Relaxed surfaces of Sn2Te3 (P-31m)

Miller indices refer to the conventional cell with roughly a = 7.3 Å, c = 8.2 Å. A slab's termination, or an adsorbate's site, needn't be the most stable one. Unless it was free, the lattice is the bulk crystal's, which may come from another functional.

A (0001) slab (8 Sn and 12 Te atoms), relaxed in r2SCAN+rVV10:
20
Lattice="7.4336 0 0 -3.7168 6.4376 0 0 0 27.0456" pbc="T T F"
Te 5.113 0 7.044
Te 1.16 2.01 7.044
Te -2.556 4.428 7.044
Sn 3.717 2.146 8.085
Sn 0 4.292 8.085
Sn 3.717 2.146 10.92
Sn 0 4.292 10.92
Te 2.258 0 11.911
Te -1.129 1.955 11.911
Te 2.588 4.482 11.911
Te 5.176 0 15.135
Te 1.129 1.955 15.135
Te -2.588 4.482 15.135
Sn 3.717 2.146 16.125
Sn 0 4.292 16.125
Sn 3.717 2.146 18.96
Sn 0 4.292 18.96
Te 2.321 0 20.002
Te -1.16 2.01 20.002
Te 2.556 4.428 20.002

A (10-11) slab (12 Sn and 18 Te atoms), relaxed in r2SCAN+rVV10 with the first 12 atoms held:
30
Lattice="7.4336 0 0 3.7168 10.2417 0 0 0 29.2938" pbc="T T F"
Te 2.594 5.237 12.14
Te 8.556 9.302 12.147
Sn 3.717 9.937 12.92
Te 5.962 4.015 13.652
Te 4.839 7.699 14.13
Sn 7.434 8.588 14.589
Sn 7.434 1.904 14.705
Te 2.594 2.793 15.164
Te 8.905 6.477 15.642
Sn 3.717 0.555 16.374
Te 6.311 1.191 17.147
Te 4.839 5.255 17.154
Te 8.669 3.626 7.709
Sn 5.67 4.775 7.704
Te 8.442 7.629 8.743
Te 4.801 2.293 8.92
Sn 2.93 5.523 9.239
Sn 7.412 2.188 9.706
Te 6.348 6.467 10.079
Te 4.976 10.103 10.43
Sn 7.597 4.321 11.514
Sn 7.27 6.171 17.78
Te 2.457 0.389 18.864
Te 8.519 4.025 19.215
Sn 7.455 8.305 19.588
Sn 4.504 4.969 20.055
Te 10.066 8.2 20.374
Te 6.425 2.863 20.551
Sn 9.197 5.717 21.589
Te 6.198 6.867 21.585
